Relaxed structures: Sn(100) on SrHfO3(001) (orthorhombic perovskite structure)

The metal film is strained to fit the substrate, and the learned potential PET-MAD placed it. DFT then relaxed the substrate's upper half and the film's two nearest planes, with the rest of the film rigid.

The strained film alone (40 Sn atoms), relaxed in r2SCAN+rVV10:
40
Lattice="5.781 0 0 0 16.2785 0 0 0 32.6287" pbc="T T F"
Sn 4.096 14.231 18.045
Sn 4.098 1.204 18.064
Sn 4.094 4.439 18.052
Sn 4.091 7.764 18.063
Sn 4.093 10.977 18.075
Sn 1.206 1.827 18.534
Sn 1.203 5.084 18.53
Sn 1.2 8.327 18.503
Sn 1.2 11.571 18.535
Sn 1.205 14.835 18.523
Sn 4.092 0.852 21.02
Sn 4.091 4.119 21.006
Sn 4.091 7.355 21.008
Sn 4.091 10.605 21.024
Sn 4.091 13.885 21.011
Sn 1.2 3.288 21.18
Sn 1.201 6.533 21.178
Sn 1.2 9.781 21.166
Sn 1.201 13.013 21.187
Sn 1.202 16.267 21.165
Sn 4.093 1.533 24.041
Sn 1.202 2.347 24.041
Sn 4.093 4.789 24.041
Sn 1.202 5.603 24.041
Sn 4.093 8.045 24.041
Sn 1.202 8.859 24.041
Sn 4.093 11.301 24.041
Sn 1.202 12.115 24.041
Sn 4.093 14.556 24.041
Sn 1.202 15.37 24.041
Sn 4.093 0.72 26.975
Sn 1.202 3.161 26.975
Sn 4.093 3.975 26.975
Sn 1.202 6.417 26.975
Sn 4.093 7.231 26.975
Sn 1.202 9.673 26.975
Sn 4.093 10.487 26.975
Sn 1.202 12.928 26.975
Sn 4.093 13.742 26.975
Sn 1.202 16.184 26.975

The substrate's slab alone (16 Hf, 48 O and 16 Sr atoms), relaxed in r2SCAN+rVV10:
80
Lattice="5.781 0 0 0 16.2785 0 0 0 32.6287" pbc="T T F"
O 3.882 4.115 5.5
O 3.882 8.093 5.5
O 3.882 12.255 5.5
O 3.882 16.233 5.5
O 0.201 2.034 6.038
O 0.201 10.174 6.038
Sr 2.749 2.035 6.189
Sr 2.749 10.174 6.189
Sr 2.731 6.104 6.349
Sr 2.731 14.244 6.349
Hf 5.54 0.048 6.476
Hf 5.539 4.021 6.476
O 0.145 6.104 6.472
Hf 5.54 8.187 6.476
Hf 5.539 12.161 6.476
O 0.145 14.243 6.472
O 1.655 0.17 7.608
O 1.655 3.899 7.608
O 1.655 8.309 7.608
O 1.655 12.039 7.608
O 4.643 0.25 8.194
O 4.643 3.819 8.194
O 4.643 8.389 8.194
O 4.643 11.959 8.194
O 3.046 6.104 8.876
O 3.046 14.244 8.876
Sr 0.161 2.034 9.342
Hf 2.835 4.086 9.261
Sr 5.63 6.104 9.323
Hf 2.835 8.123 9.261
Sr 0.161 10.174 9.342
Hf 2.835 12.225 9.261
Sr 5.63 14.243 9.323
Hf 2.835 16.262 9.261
O 2.79 2.035 9.633
O 2.79 10.174 9.633
O 1.257 4.371 10.546
O 1.257 7.838 10.546
O 1.257 12.51 10.546
O 1.257 15.977 10.546
O 4.138 4.354 10.942
O 4.138 7.855 10.942
O 4.138 12.493 10.942
O 4.138 15.994 10.942
O 5.692 2.035 11.835
O 5.692 10.174 11.835
Sr 3.054 2.035 12.122
Sr 2.739 6.104 12.148
Sr 3.054 10.174 12.122
Sr 2.739 14.244 12.148
Hf 5.729 4.083 12.213
Hf 5.729 8.126 12.213
Hf 5.729 12.222 12.213
Hf 5.729 16.265 12.213
O 0.154 6.104 12.589
O 0.154 14.244 12.589
O 1.761 0.246 13.274
O 1.761 3.824 13.274
O 1.761 8.386 13.274
O 1.761 11.963 13.274
O 4.559 0.173 13.871
O 4.559 3.896 13.871
O 4.559 8.313 13.871
O 4.559 12.035 13.871
Hf 2.656 0.048 14.993
Hf 2.656 4.021 14.993
O 3.042 6.104 14.993
Hf 2.656 8.188 14.993
Hf 2.656 12.161 14.993
O 3.042 14.244 14.993
Sr 5.629 6.104 15.121
Sr 5.629 14.244 15.121
Sr 5.644 2.035 15.298
Sr 5.644 10.174 15.298
O 3.095 2.035 15.433
O 3.095 10.174 15.433
O 1.001 4.117 15.973
O 1.001 8.092 15.972
O 1.001 12.256 15.973
O 1.001 16.231 15.972

The strained film alone (40 Sn atoms), relaxed in r2SCAN+rVV10:
40
Lattice="5.781 0 0 0 16.2785 0 0 0 32.6287" pbc="T T F"
Sn 2.876 1.255 18.067
Sn 5.767 2.2 18.065
Sn 2.876 4.511 18.067
Sn 5.767 5.455 18.065
Sn 2.876 7.767 18.067
Sn 5.767 8.711 18.065
Sn 2.876 11.022 18.067
Sn 5.767 11.967 18.065
Sn 2.876 14.278 18.067
Sn 5.767 15.222 18.065
Sn 2.878 0.603 20.923
Sn 5.769 2.845 20.922
Sn 2.878 3.859 20.923
Sn 5.769 6.1 20.922
Sn 2.878 7.115 20.923
Sn 5.769 9.356 20.922
Sn 2.878 10.37 20.923
Sn 5.769 12.612 20.922
Sn 2.878 13.626 20.923
Sn 5.769 15.868 20.922
Sn 2.874 1.316 23.867
Sn 5.765 2.13 23.867
Sn 2.874 4.572 23.867
Sn 5.765 5.386 23.867
Sn 2.874 7.827 23.867
Sn 5.765 8.641 23.867
Sn 2.874 11.083 23.867
Sn 5.765 11.897 23.867
Sn 2.874 14.339 23.867
Sn 5.765 15.153 23.867
Sn 2.874 0.502 26.801
Sn 5.765 2.944 26.801
Sn 2.874 3.758 26.801
Sn 5.765 6.199 26.801
Sn 2.874 7.013 26.801
Sn 5.765 9.455 26.801
Sn 2.874 10.269 26.801
Sn 5.765 12.711 26.801
Sn 2.874 13.525 26.801
Sn 5.765 15.967 26.801
